Relaxed point defects in NbGeSb (P4/nmm)

Each is one defect in a periodic cell, named by the atoms that it adds and removes. Nearby atoms may have rearranged, and its site needn't be the most stable one. Unless it was free, the lattice is the bulk crystal's, which may come from another functional.

One interstitial C atom (CGe24Nb24Sb24), relaxed in r2SCAN with the lattice free:
73
Lattice="7.5257 0 8.2291 0 0 -16.4583 0 11.227 0" pbc="T T T"
Nb 0.936 0.934 -14.481
Nb 0.949 4.684 -14.478
Nb 0.949 8.411 -14.478
Sb 2.792 2.833 -13.307
Sb 2.832 6.547 -13.313
Sb 2.792 10.261 -13.307
Sb 0.962 0.934 -11.435
Sb 0.956 4.683 -11.434
Sb 0.956 8.411 -11.434
Nb 2.851 2.815 -10.297
Nb 2.848 6.547 -10.286
Nb 2.851 10.28 -10.297
Ge 2.908 0.934 -8.303
Ge 6.612 0.934 -8.281
Ge 1.018 2.823 -8.27
Ge 4.747 2.811 -8.278
Ge 2.866 4.686 -8.266
Ge 6.612 4.676 -8.279
Ge 0.968 6.547 -8.268
Ge 4.74 6.547 -8.273
Ge 2.866 8.409 -8.266
Ge 6.612 8.418 -8.279
Ge 1.018 10.271 -8.27
Ge 4.747 10.284 -8.278
Nb 1.139 0.934 -6.26
Nb 4.763 0.934 -6.251
Nb 0.991 4.686 -6.249
Nb 4.75 4.684 -6.249
Nb 0.991 8.408 -6.249
Nb 4.749 8.411 -6.249
Sb 2.906 2.833 -5.077
Sb 6.612 2.811 -5.076
Sb 2.866 6.547 -5.084
Sb 6.612 6.547 -5.078
Sb 2.906 10.261 -5.077
Sb 6.612 10.283 -5.076
Sb 1.003 0.934 -3.223
Sb 4.736 0.934 -3.206
Sb 0.98 4.686 -3.217
Sb 4.742 4.683 -3.205
Sb 0.98 8.409 -3.217
Sb 4.742 8.411 -3.205
Nb 2.847 2.815 -2.068
Nb 2.851 6.547 -2.057
Nb 2.847 10.28 -2.068
Nb 6.612 2.809 -2.024
Nb 6.612 6.547 -2.047
Nb 6.612 10.285 -2.024
Ge 2.79 0.934 -0.074
Ge 6.612 0.934 -0.069
Ge 0.952 2.811 -0.049
Ge 4.68 2.823 -0.041
Ge 2.832 4.686 -0.037
Ge 6.612 4.68 -0.024
Ge 0.958 6.547 -0.044
Ge 4.73 6.547 -0.039
Ge 2.832 8.409 -0.037
Ge 6.612 8.414 -0.024
Ge 0.952 10.284 -0.049
Ge 4.68 10.271 -0.041
Nb 4.559 0.934 1.969
C 6.612 0.934 1.974
Nb 4.707 4.686 1.981
Nb 4.707 8.408 1.981
Sb 6.612 6.547 3.146
Sb 6.612 2.875 3.163
Sb 6.612 10.219 3.163
Sb 4.695 0.934 5.006
Sb 4.718 4.686 5.013
Sb 4.718 8.409 5.013
Nb 6.612 2.79 6.137
Nb 6.612 10.304 6.137
Nb 6.612 6.547 6.164
